Relaxed structures: Fm-3m Rb2Te(111) on P-3m1 SrMg2N2(0001)

1 cell of Rb2Te(111) on 3 of SrMg2N2(0001), with [1-10] along [1-100]; the film is strained by +4.0% and +4.0% in the plane and −3.2% along its normal. The learned potential PET-MAD placed the film on the substrate, for up to three pairs of terminations. DFT then relaxed up to 6 Å on each side of the interface, with the rest of the substrate held and the rest of the film rigid, and the same atoms of each slab alone.

The interface (18 Mg, 18 N, 8 Rb, 9 Sr and 4 Te atoms), relaxed in r2SCAN+rVV10:
57
Lattice="0 6.24 0 -5.404 -3.12 0 0 0 50.4" pbc="T T F"
Mg -3.603 -2.079 7.442
Mg -1.802 1.041 7.442
Mg -0.001 4.161 7.442
N -1.802 -1.041 8.027
N -3.603 2.079 8.027
N 0 2.079 8.027
Sr -5.395 -3.114 9.796
Sr -3.594 0.006 9.796
Sr -1.792 3.126 9.796
N -5.402 1.04 11.587
N -1.799 1.04 11.587
N -3.601 4.16 11.587
Mg -1.801 -1.04 12.136
Mg -3.603 2.08 12.136
Mg 0 2.08 12.136
Mg -3.603 -2.08 13.79
Mg -1.801 1.04 13.79
Mg 0 4.16 13.79
N -1.801 -1.04 14.352
N -3.603 2.08 14.352
N 0 2.08 14.352
Sr -3.603 0 16.131
Sr 0 0 16.131
Sr -1.801 3.12 16.131
N -3.603 -2.08 17.909
N -1.801 1.04 17.909
N 0 4.16 17.909
Mg -1.801 -1.04 18.47
Mg -3.603 2.08 18.47
Mg 0 2.08 18.47
Mg -3.603 -2.08 20.127
Mg -1.801 1.039 20.122
Mg 0 4.16 20.141
N -1.804 -1.038 20.687
N -3.599 2.081 20.687
N 0 2.076 20.687
Sr -3.595 -0.002 22.465
Sr -0.003 0.008 22.468
Sr -1.804 3.111 22.463
N -5.403 1.04 24.004
N -3.603 4.158 24.283
N -1.801 1.037 24.459
Mg -5.364 -0.954 24.833
Mg -3.693 2.071 24.825
Mg -1.749 5.12 24.82
Rb -1.799 0.995 27.535
Te -5.4 0.99 27.798
Rb -3.599 4.113 28.742
Rb -5.402 0.99 31.363
Te -3.604 4.109 32.487
Rb -1.803 0.988 33.616
Rb -3.601 4.11 36.107
Te -1.803 0.989 37.231
Rb -0.002 4.108 38.36
Rb -1.792 1 40.844
Te -0.004 4.11 42.014
Rb -3.606 4.109 43.065

The strained slab of Fm-3m Rb2Te(111) alone (8 Rb and 4 Te atoms), relaxed in r2SCAN+rVV10:
12
Lattice="0 6.24 0 -5.404 -3.12 0 0 0 30.24" pbc="T T F"
Rb -1.808 0.994 6.92
Te -0.005 4.11 7.951
Rb -3.609 4.109 9.108
Rb -5.402 0.986 11.618
Te -3.603 4.104 12.742
Rb -1.802 0.983 13.871
Rb -3.6 4.106 16.362
Te -1.802 0.985 17.486
Rb -0.001 4.103 18.615
Rb -1.791 0.996 21.099
Te -0.003 4.106 22.269
Rb -3.605 4.105 23.32
